Relaxed structures: I4/mmm TaNi2(110) on Pm-3m ScPd3(110)

5 cells of TaNi2(110) on 4 of ScPd3(110), with [001] along [001]; the film is strained by +1.6% and +1.2% in the plane and −0.7% along its normal. The learned potential PET-MAD placed the film on the substrate, for up to three pairs of terminations. DFT then relaxed up to 6 Å on each side of the interface, with the rest of the substrate held and the rest of the film rigid, and the same atoms of each slab alone.

The interface (60 Ni, 60 Pd, 20 Sc and 30 Ta atoms), relaxed in r2SCAN+rVV10:
170
Lattice="-7.9315 0 0 -3.9657 -11.2168 0 0 0 38.4" pbc="T T F"
Pd -7.93 -5.608 6.546
Pd -3.965 -5.608 6.546
Pd -7.93 0 6.546
Pd -3.965 0 6.546
Sc -7.928 -8.407 6.627
Sc -3.962 -8.407 6.627
Sc -7.928 -2.799 6.627
Sc -3.962 -2.799 6.627
Pd -9.913 -9.802 7.781
Pd -5.947 -9.802 7.781
Pd -9.914 -7.019 7.782
Pd -5.948 -7.019 7.782
Pd -5.947 -4.194 7.781
Pd -1.981 -4.194 7.781
Pd -5.948 -1.41 7.782
Pd -1.983 -1.41 7.782
Pd -7.931 -8.409 9.24
Pd -3.966 -8.409 9.24
Pd -7.931 -2.8 9.24
Pd -3.966 -2.8 9.24
Sc -7.932 -11.215 9.255
Sc -3.966 -11.215 9.255
Sc -7.932 -5.606 9.255
Sc -3.966 -5.606 9.255
Pd -9.915 -9.817 10.638
Pd -5.949 -9.817 10.638
Pd -9.915 -7.007 10.638
Pd -5.949 -7.007 10.638
Pd -5.949 -4.208 10.638
Pd -1.983 -4.208 10.638
Pd -5.949 -1.398 10.638
Pd -1.983 -1.398 10.638
Sc -7.931 -8.413 12.03
Sc -3.966 -8.413 12.03
Pd -7.931 -5.608 12.03
Pd -3.966 -5.608 12.03
Sc -7.931 -2.804 12.03
Sc -3.966 -2.804 12.03
Pd -3.966 0 12.03
Pd 0 0 12.03
Pd -9.914 -9.815 13.432
Pd -5.949 -9.815 13.432
Pd -9.914 -7.011 13.432
Pd -5.949 -7.011 13.432
Pd -5.949 -4.206 13.432
Pd -1.983 -4.206 13.432
Pd -5.949 -1.402 13.432
Pd -1.983 -1.402 13.432
Pd -7.93 -8.4 14.836
Pd -3.965 -8.41 14.806
Sc -7.931 -5.602 14.817
Sc -3.965 -5.611 14.825
Pd -7.931 -2.806 14.816
Pd -3.965 -2.824 14.836
Sc -7.93 -0.003 14.786
Sc -3.966 -0.002 14.772
Pd -9.863 -9.806 16.214
Pd -6 -9.809 16.214
Pd -9.892 -6.998 16.232
Pd -5.967 -6.998 16.231
Pd -5.937 -4.218 16.24
Pd -1.994 -4.22 16.241
Pd -5.887 -1.411 16.211
Pd -2.039 -1.412 16.211
Sc -3.964 -8.406 17.439
Sc -7.929 -2.81 17.467
Pd -7.929 -0.016 17.468
Sc -7.928 -8.444 17.745
Pd -7.932 -5.637 17.748
Pd -3.963 -5.586 17.737
Sc -3.966 -2.784 17.734
Pd -7.929 -11.204 17.756
Pd -10.079 -9.883 18.935
Pd -5.777 -9.882 18.935
Pd -6.071 -1.337 18.933
Pd -1.854 -1.336 18.931
Pd -9.964 -7.087 18.961
Pd -5.894 -7.083 18.961
Pd -5.994 -4.153 18.976
Pd -1.935 -4.15 18.978
Ta -7.931 -11.107 20.55
Ta -3.963 -8.835 20.776
Ta -7.929 -6.595 20.783
Ta -3.963 -4.46 20.845
Ta -7.929 -2.189 20.81
Ni -9.216 -8.828 21.014
Ni -6.64 -8.823 21.012
Ni -5.267 -2.342 21.036
Ni -2.662 -2.338 21.031
Ni -10.571 -11.199 21.056
Ni -5.287 -11.202 21.057
Ni -5.257 -6.669 21.259
Ni -2.667 -6.665 21.257
Ni -9.227 -4.517 21.267
Ni -6.625 -4.521 21.269
Ni -9.201 -10.761 23.026
Ni -6.642 -10.758 23.035
Ta -3.959 -10.83 23.108
Ni -10.593 -8.556 23.08
Ta -7.923 -8.585 23.11
Ni -5.255 -8.558 23.076
Ni -6.627 -1.793 23.059
Ta -3.96 -1.81 23.067
Ni -1.293 -1.792 23.059
Ni -9.206 -6.289 23.168
Ni -6.641 -6.284 23.173
Ta -3.96 -6.336 23.249
Ta -7.926 -4.075 23.239
Ni -5.234 -4.003 23.157
Ni -2.68 -4.004 23.161
Ni -10.557 -10.873 25.303
Ni -5.287 -10.875 25.305
Ta -7.922 -10.849 25.281
Ni -9.243 -8.642 25.321
Ni -6.6 -8.645 25.319
Ta -3.957 -8.623 25.308
Ta -7.923 -6.379 25.344
Ta -3.956 -4.093 25.337
Ta -7.922 -1.854 25.311
Ni -5.282 -1.904 25.305
Ni -2.632 -1.906 25.305
Ni -5.286 -6.408 25.389
Ni -2.627 -6.41 25.387
Ni -9.254 -4.16 25.378
Ni -6.59 -4.162 25.379
Ni -9.233 -10.784 27.52
Ni -6.607 -10.803 27.52
Ta -3.956 -10.795 27.52
Ni -10.573 -8.56 27.52
Ta -7.921 -8.552 27.52
Ni -5.267 -8.541 27.52
Ni -9.233 -6.297 27.52
Ni -6.607 -6.317 27.52
Ta -3.956 -6.308 27.52
Ta -7.921 -4.065 27.52
Ni -5.267 -4.054 27.52
Ni -2.641 -4.073 27.52
Ni -6.607 -1.83 27.52
Ta -3.956 -1.822 27.52
Ni -1.302 -1.811 27.52
Ni -10.587 -10.799 29.726
Ta -7.921 -10.798 29.711
Ni -5.253 -10.795 29.721
Ni -9.219 -8.551 29.721
Ni -6.621 -8.555 29.726
Ta -3.955 -8.555 29.711
Ta -7.921 -6.311 29.711
Ni -5.253 -6.308 29.721
Ni -2.656 -6.312 29.726
Ni -9.219 -4.064 29.721
Ni -6.621 -4.069 29.726
Ta -3.955 -4.068 29.711
Ta -7.921 -1.825 29.711
Ni -5.253 -1.821 29.721
Ni -2.656 -1.825 29.726
Ni -9.215 -10.793 31.809
Ni -6.623 -10.797 31.807
Ni -10.589 -8.554 31.807
Ni -5.249 -8.55 31.809
Ni -9.215 -6.306 31.809
Ni -6.623 -6.311 31.807
Ni -5.249 -4.063 31.809
Ni -2.657 -4.067 31.807
Ni -6.623 -1.824 31.807
Ni -1.284 -1.82 31.809
Ta -3.955 -10.796 31.864
Ta -7.92 -8.553 31.864
Ta -3.955 -6.31 31.864
Ta -7.92 -4.066 31.864
Ta -3.955 -1.823 31.864

The strained slab of I4/mmm TaNi2(110) alone (60 Ni and 30 Ta atoms), relaxed in r2SCAN+rVV10:
90
Lattice="-7.9315 0 0 -3.9657 -11.2168 0 0 0 24" pbc="T T F"
Ta -7.923 -10.84 6.519
Ta -3.957 -8.597 6.519
Ta -7.923 -6.354 6.519
Ta -3.957 -4.11 6.519
Ta -7.923 -1.867 6.519
Ni -10.59 -10.856 6.622
Ni -5.255 -10.855 6.622
Ni -9.221 -8.611 6.621
Ni -6.624 -8.613 6.622
Ni -5.256 -6.368 6.622
Ni -2.659 -6.37 6.622
Ni -9.221 -4.125 6.622
Ni -6.624 -4.126 6.622
Ni -5.255 -1.881 6.622
Ni -2.659 -1.883 6.621
Ni -9.208 -10.758 8.682
Ni -6.637 -10.757 8.682
Ta -3.957 -10.794 8.703
Ta -7.923 -8.551 8.702
Ni -10.603 -8.514 8.682
Ni -5.242 -8.515 8.681
Ni -9.208 -6.271 8.682
Ni -6.637 -6.27 8.682
Ta -3.957 -6.307 8.703
Ta -7.923 -4.064 8.703
Ni -5.242 -4.028 8.682
Ni -2.671 -4.027 8.682
Ni -6.637 -1.784 8.682
Ta -3.957 -1.821 8.702
Ni -1.276 -1.785 8.681
Ni -10.566 -10.915 10.906
Ta -7.922 -10.869 10.903
Ni -5.279 -10.915 10.904
Ni -9.245 -8.672 10.903
Ni -6.6 -8.672 10.905
Ta -3.956 -8.625 10.903
Ta -7.922 -6.382 10.903
Ni -5.279 -6.428 10.903
Ni -2.634 -6.428 10.905
Ni -9.245 -4.185 10.903
Ni -6.6 -4.185 10.905
Ta -3.956 -4.138 10.903
Ta -7.922 -1.895 10.903
Ni -5.279 -1.942 10.903
Ni -2.634 -1.941 10.905
Ni -9.235 -10.805 13.092
Ni -6.608 -10.824 13.091
Ta -3.957 -10.816 13.092
Ni -10.574 -8.581 13.091
Ta -7.923 -8.573 13.092
Ni -5.269 -8.562 13.092
Ni -9.235 -6.318 13.092
Ni -6.608 -6.338 13.091
Ta -3.957 -6.33 13.092
Ta -7.923 -4.086 13.092
Ni -5.269 -4.075 13.092
Ni -2.643 -4.094 13.091
Ni -6.608 -1.851 13.091
Ta -3.957 -1.843 13.092
Ni -1.303 -1.832 13.092
Ni -10.589 -10.82 15.297
Ta -7.923 -10.819 15.283
Ni -5.255 -10.816 15.292
Ni -9.221 -8.572 15.292
Ni -6.623 -8.576 15.297
Ta -3.957 -8.576 15.283
Ta -7.923 -6.333 15.283
Ni -5.255 -6.329 15.292
Ni -2.657 -6.333 15.297
Ni -9.221 -4.086 15.292
Ni -6.623 -4.09 15.297
Ta -3.957 -4.089 15.283
Ta -7.923 -1.846 15.283
Ni -5.255 -1.842 15.292
Ni -2.657 -1.846 15.297
Ni -9.217 -10.814 17.38
Ni -6.625 -10.818 17.379
Ta -3.956 -10.818 17.436
Ni -10.59 -8.575 17.379
Ta -7.922 -8.574 17.436
Ni -5.251 -8.571 17.38
Ni -9.217 -6.327 17.38
Ni -6.625 -6.332 17.379
Ta -3.956 -6.331 17.436
Ta -7.922 -4.088 17.436
Ni -5.251 -4.084 17.38
Ni -2.659 -4.088 17.379
Ni -6.625 -1.845 17.379
Ta -3.956 -1.844 17.436
Ni -1.285 -1.841 17.38

The interface (60 Ni, 60 Pd, 20 Sc and 30 Ta atoms), relaxed in r2SCAN+rVV10:
170
Lattice="-7.9315 0 0 -3.9657 -11.2168 0 0 0 38.4" pbc="T T F"
Pd -9.913 -9.829 6.505
Pd -5.947 -9.829 6.505
Pd -9.911 -6.992 6.504
Pd -5.946 -6.992 6.504
Pd -5.947 -4.221 6.505
Pd -1.982 -4.221 6.505
Pd -5.946 -1.384 6.504
Pd -1.98 -1.384 6.504
Sc -11.893 -11.212 7.78
Sc -7.928 -11.212 7.78
Pd -7.928 -8.408 7.837
Pd -3.962 -8.408 7.837
Sc -7.928 -5.604 7.78
Sc -3.962 -5.604 7.78
Pd -7.928 -2.799 7.837
Pd -3.962 -2.799 7.837
Pd -9.913 -9.815 9.227
Pd -5.947 -9.815 9.227
Pd -9.913 -7.005 9.227
Pd -5.947 -7.005 9.227
Pd -5.947 -4.206 9.227
Pd -1.981 -4.206 9.227
Pd -5.947 -1.397 9.227
Pd -1.981 -1.397 9.227
Pd -7.93 -11.213 10.609
Pd -3.965 -11.213 10.609
Sc -7.928 -8.411 10.581
Sc -3.963 -8.411 10.581
Pd -7.93 -5.605 10.609
Pd -3.965 -5.605 10.609
Sc -7.928 -2.802 10.581
Sc -3.963 -2.802 10.581
Pd -9.914 -9.815 11.982
Pd -5.949 -9.815 11.982
Pd -9.914 -7.011 11.982
Pd -5.949 -7.011 11.982
Pd -5.949 -4.206 11.982
Pd -1.983 -4.206 11.982
Pd -5.949 -1.402 11.982
Pd -1.983 -1.402 11.982
Pd -7.931 -8.413 13.384
Pd -3.966 -8.413 13.384
Sc -7.931 -5.608 13.384
Sc -3.966 -5.608 13.384
Pd -7.931 -2.804 13.384
Pd -3.966 -2.804 13.384
Sc -3.966 0 13.384
Sc 0 0 13.384
Pd -9.914 -9.805 14.782
Pd -5.949 -9.803 14.777
Pd -9.915 -7.002 14.826
Pd -5.949 -6.993 14.808
Pd -5.948 -4.216 14.804
Pd -1.983 -4.207 14.824
Pd -5.948 -1.404 14.772
Pd -1.983 -1.403 14.781
Pd -7.932 -11.209 16.121
Pd -3.965 -11.208 16.117
Sc -7.943 -8.391 16.114
Sc -3.955 -8.39 16.113
Sc -7.946 -2.811 16.11
Sc -3.95 -2.81 16.112
Pd -7.952 -5.602 16.215
Pd -3.945 -5.6 16.217
Pd -5.949 -1.423 17.547
Pd -9.913 -9.815 17.596
Pd -5.948 -9.773 17.56
Pd -5.949 -7.033 17.64
Pd -5.947 -4.149 17.63
Pd -1.983 -1.366 17.595
Pd -9.917 -6.997 17.765
Pd -1.98 -4.194 17.763
Sc -11.884 -11.204 18.715
Sc -7.946 -11.205 18.721
Sc -7.79 -5.586 18.831
Sc -4.107 -5.585 18.833
Pd -7.932 -8.518 18.986
Pd -3.965 -8.518 18.983
Pd -7.937 -2.662 18.985
Pd -3.958 -2.663 18.986
Ta -9.914 -9.868 20.838
Ta -5.947 -7.792 20.775
Ta -5.945 -3.266 20.777
Ta -1.98 -1.172 20.872
Ni -7.246 -10.084 21.035
Ni -4.65 -10.086 21.034
Ni -7.247 -1.04 21.032
Ni -4.64 -1.043 21.037
Ta -1.981 -5.531 21.098
Ni -8.595 -7.67 21.192
Ni -3.295 -7.672 21.191
Ni -7.213 -5.561 21.221
Ni -4.678 -5.567 21.225
Ni -8.595 -3.452 21.198
Ni -3.3 -3.454 21.2
Ni -11.204 -9.829 23.085
Ni -8.618 -9.828 23.086
Ta -5.944 -9.835 23.148
Ta -5.947 -0.889 23.141
Ni -3.268 -0.816 23.104
Ni -0.691 -0.817 23.098
Ni -7.228 -7.571 23.18
Ni -4.663 -7.565 23.177
Ni -8.613 -5.309 23.242
Ni -3.277 -5.309 23.245
Ni -7.229 -3.062 23.157
Ni -4.661 -3.055 23.158
Ta -1.98 -3.096 23.244
Ta -9.911 -7.654 23.263
Ta -5.946 -5.353 23.269
Ta -9.912 -9.925 25.355
Ni -7.27 -9.947 25.355
Ni -4.62 -9.944 25.356
Ni -8.584 -7.713 25.416
Ta -5.946 -7.676 25.381
Ni -3.309 -7.71 25.414
Ni -7.267 -5.473 25.427
Ni -4.625 -5.468 25.429
Ta -1.979 -5.42 25.41
Ni -8.581 -3.219 25.405
Ta -5.945 -3.159 25.376
Ni -3.31 -3.216 25.403
Ni -7.273 -0.969 25.356
Ni -4.621 -0.966 25.358
Ta -1.98 -0.915 25.358
Ni -8.598 -9.864 27.576
Ta -5.947 -9.856 27.576
Ni -11.224 -9.845 27.576
Ta -9.913 -7.613 27.576
Ni -7.259 -7.602 27.576
Ni -4.632 -7.621 27.576
Ni -8.598 -5.378 27.576
Ta -5.947 -5.369 27.576
Ni -3.293 -5.358 27.576
Ni -7.259 -3.115 27.576
Ni -4.632 -3.134 27.576
Ta -1.981 -3.126 27.576
Ta -5.947 -0.883 27.576
Ni -3.293 -0.872 27.576
Ni -0.667 -0.891 27.576
Ta -9.912 -9.859 29.767
Ni -7.245 -9.856 29.777
Ni -4.647 -9.86 29.782
Ni -8.613 -7.616 29.782
Ta -5.947 -7.616 29.767
Ni -3.279 -7.612 29.777
Ni -7.245 -5.369 29.777
Ni -4.647 -5.373 29.782
Ta -1.981 -5.372 29.767
Ni -8.613 -3.13 29.782
Ta -5.947 -3.129 29.767
Ni -3.279 -3.126 29.777
Ni -7.245 -0.882 29.777
Ni -4.647 -0.886 29.782
Ta -1.981 -0.886 29.767
Ni -11.206 -9.854 31.865
Ni -8.614 -9.858 31.864
Ta -5.946 -9.857 31.92
Ta -9.912 -7.614 31.92
Ni -7.241 -7.611 31.865
Ni -4.649 -7.615 31.864
Ni -8.614 -5.372 31.864
Ta -5.946 -5.371 31.92
Ni -3.275 -5.367 31.865
Ni -7.241 -3.124 31.865
Ni -4.649 -3.128 31.864
Ta -1.98 -3.128 31.92
Ta -5.946 -0.884 31.92
Ni -3.275 -0.881 31.865
Ni -0.683 -0.885 31.864

The interface (60 Ni, 60 Pd, 20 Sc and 30 Ta atoms), relaxed in r2SCAN+rVV10:
170
Lattice="-7.9315 0 0 -3.9657 -11.2168 0 0 0 40.32" pbc="T T F"
Pd -9.913 -7.035 7.115
Pd -5.947 -7.035 7.115
Pd -5.947 -1.426 7.115
Pd -1.981 -1.426 7.115
Pd -7.929 -8.448 8.418
Pd -3.964 -8.448 8.418
Sc -7.927 -5.616 8.357
Sc -3.961 -5.616 8.357
Pd -7.929 -2.84 8.418
Pd -3.964 -2.84 8.418
Sc -7.927 -0.008 8.357
Sc -3.961 -0.008 8.357
Pd -9.914 -9.833 9.686
Pd -5.948 -9.833 9.686
Pd -5.948 -4.225 9.686
Pd -1.982 -4.225 9.686
Pd -9.912 -7.015 9.769
Pd -5.946 -7.015 9.769
Pd -5.946 -1.406 9.769
Pd -1.981 -1.406 9.769
Pd -7.931 -11.192 11.126
Pd -3.965 -11.192 11.126
Sc -7.929 -8.411 11.132
Sc -3.963 -8.411 11.132
Pd -7.931 -5.583 11.126
Pd -3.965 -5.583 11.126
Sc -7.929 -2.803 11.132
Sc -3.963 -2.803 11.132
Pd -9.914 -9.815 12.52
Pd -5.949 -9.815 12.52
Pd -9.914 -7.011 12.52
Pd -5.949 -7.011 12.52
Pd -5.949 -4.206 12.52
Pd -1.983 -4.206 12.52
Pd -5.949 -1.402 12.52
Pd -1.983 -1.402 12.52
Pd -7.931 -8.413 13.922
Pd -3.966 -8.413 13.922
Sc -7.931 -5.608 13.922
Sc -3.966 -5.608 13.922
Pd -7.931 -2.804 13.922
Pd -3.966 -2.804 13.922
Sc -3.966 0 13.922
Sc 0 0 13.922
Pd -5.949 -9.829 15.344
Pd -9.911 -7.018 15.287
Pd -5.951 -7.025 15.32
Pd -5.95 -4.213 15.314
Pd -1.983 -4.202 15.299
Pd -5.95 -1.377 15.284
Pd -1.982 -1.393 15.318
Pd -9.914 -9.798 15.397
Sc -7.938 -8.447 16.723
Sc -3.957 -8.448 16.72
Pd -7.928 -5.625 16.713
Pd -3.967 -5.631 16.705
Sc -7.88 -2.82 16.671
Sc -4.018 -2.817 16.662
Pd -11.853 -11.2 16.787
Pd -7.974 -11.193 16.791
Pd -9.918 -7.031 17.979
Pd -1.989 -4.171 18.015
Pd -5.948 -1.491 17.997
Pd -1.988 -1.399 18.003
Pd -5.94 -9.814 18.107
Pd -5.949 -7.075 18.061
Pd -5.936 -4.336 18.096
Pd -9.906 -9.836 18.51
Sc -8.189 -5.534 19.483
Sc -3.691 -5.534 19.499
Sc -3.642 -0.007 19.631
Sc -0.289 -0.026 19.613
Pd -7.342 -2.986 19.917
Pd -4.468 -2.961 19.883
Pd -7.398 -8.525 20.029
Pd -4.455 -8.526 20.016
Pd -1.937 -2.652 20.28
Pd -9.891 -7.644 20.466
Pd -5.936 -6.081 20.497
Pd -5.927 -0.786 20.464
Ta -9.879 -10.121 22.12
Ta -5.91 -3.586 22.075
Ni -7.23 -10.278 22.221
Ni -4.606 -10.283 22.218
Ta -5.916 -8.075 22.243
Ni -8.571 -3.647 22.244
Ni -3.262 -3.647 22.235
Ta -9.882 -5.828 22.361
Ni -7.336 -1.352 22.434
Ni -4.499 -1.343 22.43
Ta -1.953 -1.278 22.353
Ni -8.475 -8.012 22.492
Ni -3.36 -8.026 22.496
Ni -4.548 -5.758 22.529
Ni -7.283 -5.749 22.538
Ni -11.18 -10.386 24.325
Ni -8.585 -10.389 24.33
Ni -7.216 -3.631 24.341
Ni -4.614 -3.627 24.34
Ta -5.915 -10.324 24.44
Ta -1.95 -3.602 24.44
Ni -7.204 -8.15 24.537
Ta -9.883 -8.12 24.535
Ni -4.631 -8.142 24.54
Ta -5.915 -5.852 24.543
Ta -5.916 -1.377 24.452
Ni -8.591 -5.921 24.565
Ni -3.241 -5.915 24.561
Ni -3.25 -1.408 24.55
Ni -0.652 -1.405 24.553
Ta -9.883 -10.301 26.64
Ni -7.249 -10.257 26.625
Ni -4.584 -10.255 26.627
Ni -8.556 -3.52 26.637
Ta -5.916 -3.545 26.638
Ni -3.277 -3.524 26.637
Ta -5.918 -8.052 26.704
Ni -8.564 -8 26.717
Ni -3.269 -8.004 26.719
Ta -9.882 -5.785 26.708
Ni -7.232 -5.754 26.722
Ni -4.6 -5.753 26.722
Ni -7.225 -1.285 26.703
Ni -4.609 -1.28 26.701
Ta -1.952 -1.309 26.697
Ni -11.195 -10.311 28.872
Ni -8.569 -10.33 28.872
Ta -5.918 -10.322 28.872
Ta -9.884 -8.079 28.872
Ni -7.229 -8.068 28.872
Ni -4.603 -8.087 28.872
Ni -8.569 -5.844 28.872
Ta -5.918 -5.836 28.872
Ni -3.264 -5.824 28.872
Ni -7.229 -3.581 28.872
Ni -4.603 -3.6 28.872
Ta -1.952 -3.592 28.872
Ni -0.637 -1.357 28.872
Ta -5.918 -1.349 28.872
Ni -3.264 -1.338 28.872
Ta -9.883 -10.325 31.063
Ni -7.215 -10.322 31.073
Ni -4.618 -10.326 31.078
Ni -8.584 -8.082 31.078
Ta -5.917 -8.082 31.063
Ni -3.25 -8.078 31.073
Ta -9.883 -5.839 31.063
Ni -7.215 -5.835 31.073
Ni -4.618 -5.839 31.078
Ni -8.584 -3.596 31.078
Ta -5.917 -3.595 31.063
Ni -3.25 -3.592 31.073
Ni -4.618 -1.352 31.078
Ta -1.952 -1.352 31.063
Ni -7.216 -1.348 31.073
Ni -11.177 -10.32 33.161
Ni -8.585 -10.325 33.16
Ta -5.917 -10.324 33.216
Ta -9.883 -8.08 33.216
Ni -7.211 -8.077 33.161
Ni -4.619 -8.081 33.16
Ni -8.585 -5.838 33.16
Ta -5.917 -5.837 33.216
Ni -3.246 -5.833 33.161
Ni -7.211 -3.59 33.161
Ni -4.619 -3.594 33.16
Ta -1.951 -3.594 33.216
Ta -5.917 -1.35 33.216
Ni -0.654 -1.351 33.16
Ni -3.246 -1.347 33.161
